Relaxed structures from a DFT study of atomic Cl adsorbed on amorphous SiO2 with 4.1 F per nm²

They can include metastable forms and reference structures, such as a clean host or a free molecule. Learned potentials proposed many of the starting structures, and made any amorphous part.

A slab (ClF6H6O54Si29, net moment 1 μB), relaxed in r2SCAN+rVV10 with the first 34 atoms held:
96
Lattice="12.0481 0 0 -0.1842 12.0409 0 0 0 27" pbc="T T F"
H 6.495 8.504 5
H 1.397 2.37 5.221
H 5.891 4.253 5.189
H 11.44 11.547 5.236
O 0.269 11.591 5.618
O 0.771 2.226 5.933
O 8.161 3.645 6.092
H 10.633 4.226 6.212
Si 6.606 3.958 6.436
Si 6.571 8.685 6.449
Si 0.771 0.764 6.654
O 7.192 10.182 6.744
H 2.94 4.14 6.884
Si 9.444 3.98 7.027
O 5.941 2.668 7.147
O 7.549 7.546 7.092
O 5.076 8.57 7.086
O 2.237 0.405 7.21
O 6.488 5.182 7.481
O 9.145 0.083 7.704
O 11.695 0.874 7.784
O 9.067 5.368 7.81
O 3.884 10.753 7.875
O 9.703 2.679 7.951
Si 7.654 6.183 7.968
Si 7.948 10.878 8
Si 3.326 0.06 8.346
Si 10.2 1.178 8.301
Si 4.285 9.267 8.312
O 8.806 9.659 8.647
O 2.967 8.441 8.835
O 6.863 11.426 9.101
O 5.329 9.28 9.562
O 2.308 11.819 9.685
Si 3.015 4.3 8.328
O 3.009 5.895 8.462
O 4.47 1.164 8.66
Si 5.358 2.517 8.659
O 4.388 3.753 8.975
O 1.811 3.593 9.153
O 7.308 6.454 9.519
Si 2.849 7.022 9.575
O 6.547 2.62 9.771
O 10.349 1.104 9.903
Si 9.18 9.477 10.223
O 1.407 6.785 10.286
O 10.659 10.016 10.502
O 11.742 3.29 10.556
O 4.128 7.036 10.584
Si 1.313 3.312 10.671
O 9.003 7.961 10.738
Si 7.1 11.494 10.709
O 9.051 3.185 10.762
Si 10.467 2.373 10.913
Si 4.971 8.395 10.922
Si 7.617 2.444 10.964
Si 7.661 7.077 10.958
Si 2 0.284 11.135
O 7.956 0.87 11.06
O 8.145 10.349 11.099
O 1.951 1.915 11.214
O 0.314 11.809 11.345
O 6.406 7.95 11.522
O 1.725 4.572 11.644
O 5.846 11.36 11.729
Si 1.186 6.114 11.751
Si 11.409 10.605 11.805
O 4 9.259 11.879
O 7.989 5.921 12.029
O 0.229 9.353 12.346
O 2.737 11.605 12.258
O 10.729 1.835 12.402
Cl 4.665 3.872 12.428
O 11.716 6.093 12.351
O 7.103 2.816 12.471
O 1.928 7.184 12.733
O 10.36 11.259 12.874
Si 3.354 10.276 12.963
Si 1.134 8.475 13.365
Si 5.893 11.383 13.372
Si 10.27 0.714 13.459
Si 8.535 5.672 13.514
F 9.175 4.23 13.58
O 8.744 1.067 13.845
Si 7.374 1.92 13.825
O 6.189 0.84 13.931
Si 11.301 6.481 13.89
O 9.705 6.704 13.929
O 2.27 9.492 13.887
F 7.118 10.523 13.852
O 4.54 10.748 13.941
O 0.062 7.8 14.389
F 7.365 5.769 14.54
F 11.141 0.86 14.756
F 11.685 5.284 14.832
F 7.291 2.881 15.052

A slab (ClF6H6O54Si29, net moment 1 μB), relaxed in r2SCAN+rVV10 with the first 34 atoms held:
96
Lattice="12.0481 0 0 -0.1842 12.0409 0 0 0 27" pbc="T T F"
H 6.495 8.504 5
H 1.397 2.37 5.221
H 5.891 4.253 5.189
H 11.44 11.547 5.236
O 0.269 11.591 5.618
O 0.771 2.226 5.933
O 8.161 3.645 6.092
H 10.633 4.226 6.212
Si 6.606 3.958 6.436
Si 6.571 8.685 6.449
Si 0.771 0.764 6.654
O 7.192 10.182 6.744
H 2.94 4.14 6.884
Si 9.444 3.98 7.027
O 5.941 2.668 7.147
O 7.549 7.546 7.092
O 5.076 8.57 7.086
O 2.237 0.405 7.21
O 6.488 5.182 7.481
O 9.145 0.083 7.704
O 11.695 0.874 7.784
O 9.067 5.368 7.81
O 3.884 10.753 7.875
O 9.703 2.679 7.951
Si 7.654 6.183 7.968
Si 7.948 10.878 8
Si 3.326 0.06 8.346
Si 10.2 1.178 8.301
Si 4.285 9.267 8.312
O 8.806 9.659 8.647
O 2.967 8.441 8.835
O 6.863 11.426 9.101
O 5.329 9.28 9.562
O 2.308 11.819 9.685
Si 3.008 4.289 8.33
O 2.983 5.883 8.476
O 4.469 1.166 8.66
Si 5.359 2.517 8.66
O 4.381 3.749 8.987
O 1.804 3.558 9.139
O 7.313 6.455 9.519
Si 2.842 7.025 9.578
O 6.54 2.627 9.777
O 10.348 1.097 9.903
Si 9.184 9.483 10.223
O 1.398 6.814 10.291
O 10.662 10.027 10.506
O 11.744 3.265 10.569
O 4.131 7.029 10.576
Si 1.31 3.313 10.665
O 9.011 7.965 10.736
Si 7.099 11.496 10.71
O 9.049 3.182 10.759
Si 10.457 2.36 10.923
Si 4.976 8.389 10.919
Si 7.611 2.447 10.976
Si 7.672 7.079 10.956
Si 2.007 0.27 11.141
O 7.953 0.872 11.051
O 8.145 10.35 11.099
O 1.988 1.918 11.219
O 0.315 11.82 11.354
O 6.411 7.944 11.518
O 1.732 4.587 11.602
Si 1.183 6.118 11.746
O 5.846 11.357 11.73
Si 11.409 10.613 11.813
O 4.007 9.24 11.886
O 7.999 5.921 12.026
O 2.753 11.582 12.243
O 0.233 9.361 12.348
O 10.707 1.824 12.413
O 11.718 6.083 12.355
O 7.085 2.818 12.466
O 1.926 7.183 12.735
O 10.36 11.258 12.885
Si 3.362 10.261 12.968
Si 1.132 8.475 13.367
Si 5.89 11.388 13.374
Si 10.244 0.708 13.473
Si 8.541 5.663 13.511
F 9.18 4.222 13.575
O 8.712 1.051 13.834
Si 7.354 1.927 13.81
O 6.162 0.848 13.926
Cl 1.815 2.216 13.907
Si 11.305 6.475 13.895
O 9.708 6.694 13.934
O 2.273 9.486 13.891
F 7.12 10.537 13.857
O 4.545 10.737 13.945
O 0.059 7.8 14.388
F 7.364 5.759 14.531
F 11.075 0.848 14.796
F 11.693 5.284 14.842
F 7.283 2.879 15.046

A slab (ClF6H6O54Si29, net moment 1 μB), relaxed in r2SCAN+rVV10 with the first 34 atoms held:
96
Lattice="12.0481 0 0 -0.1842 12.0409 0 0 0 27" pbc="T T F"
H 6.5 8.5 5
H 1.4 2.37 5.22
H 5.89 4.25 5.19
H 11.44 11.55 5.24
O 0.27 11.59 5.62
O 0.77 2.23 5.93
O 8.16 3.64 6.09
H 10.63 4.23 6.21
Si 6.61 3.96 6.44
Si 6.57 8.68 6.45
Si 0.77 0.76 6.65
O 7.19 10.18 6.74
H 2.94 4.14 6.88
Si 9.44 3.98 7.03
O 7.55 7.55 7.09
O 5.08 8.57 7.09
O 2.24 0.4 7.21
O 5.94 2.67 7.15
O 6.49 5.18 7.48
O 9.14 0.08 7.7
O 11.7 0.87 7.78
O 9.07 5.37 7.81
O 3.88 10.75 7.88
O 9.7 2.68 7.95
Si 7.65 6.18 7.97
Si 7.95 10.88 8
Si 10.2 1.18 8.3
Si 4.28 9.27 8.31
Si 3.33 0.06 8.35
O 8.81 9.66 8.65
O 2.97 8.44 8.84
O 6.86 11.43 9.1
O 5.33 9.28 9.56
O 2.31 11.82 9.68
Si 3.01 4.294 8.327
O 3 5.889 8.466
O 4.475 1.162 8.664
Si 5.36 2.517 8.663
O 4.38 3.748 8.987
O 1.803 3.586 9.146
O 7.308 6.452 9.521
Si 2.855 7.021 9.577
O 6.538 2.627 9.784
O 10.349 1.1 9.9
Si 9.185 9.479 10.224
O 1.414 6.796 10.296
O 10.666 10.017 10.502
O 11.738 3.281 10.555
O 4.139 7.031 10.577
Si 1.308 3.307 10.666
O 9.011 7.962 10.736
Si 7.103 11.495 10.708
O 9.047 3.183 10.76
Si 10.459 2.368 10.914
Si 4.974 8.396 10.92
Si 7.612 2.445 10.98
Si 7.665 7.085 10.957
Si 2.005 0.282 11.133
O 7.957 0.871 11.054
O 8.152 10.353 11.098
O 1.961 1.915 11.211
O 0.322 11.804 11.351
O 6.416 7.967 11.514
O 1.718 4.569 11.634
Si 1.187 6.104 11.748
O 5.852 11.354 11.731
Si 11.411 10.604 11.807
O 3.986 9.262 11.86
O 7.985 5.93 12.033
O 0.224 9.344 12.348
O 2.747 11.61 12.257
O 10.724 1.829 12.401
O 11.722 6.104 12.355
O 7.095 2.811 12.475
O 1.933 7.18 12.74
O 10.363 11.256 12.876
Si 3.36 10.275 12.958
Si 1.132 8.482 13.375
Si 5.902 11.376 13.374
Si 10.266 0.711 13.461
Si 8.532 5.68 13.515
F 9.169 4.239 13.587
O 8.742 1.06 13.849
Si 7.372 1.92 13.817
O 6.19 0.833 13.933
Cl 4.253 6.504 13.9
Si 11.301 6.484 13.895
O 9.705 6.709 13.931
O 2.271 9.498 13.882
F 7.127 10.516 13.854
O 4.548 10.736 13.937
O 0.068 7.798 14.398
F 7.359 5.783 14.542
F 11.142 0.858 14.754
F 11.682 5.282 14.832
F 7.29 2.874 15.053
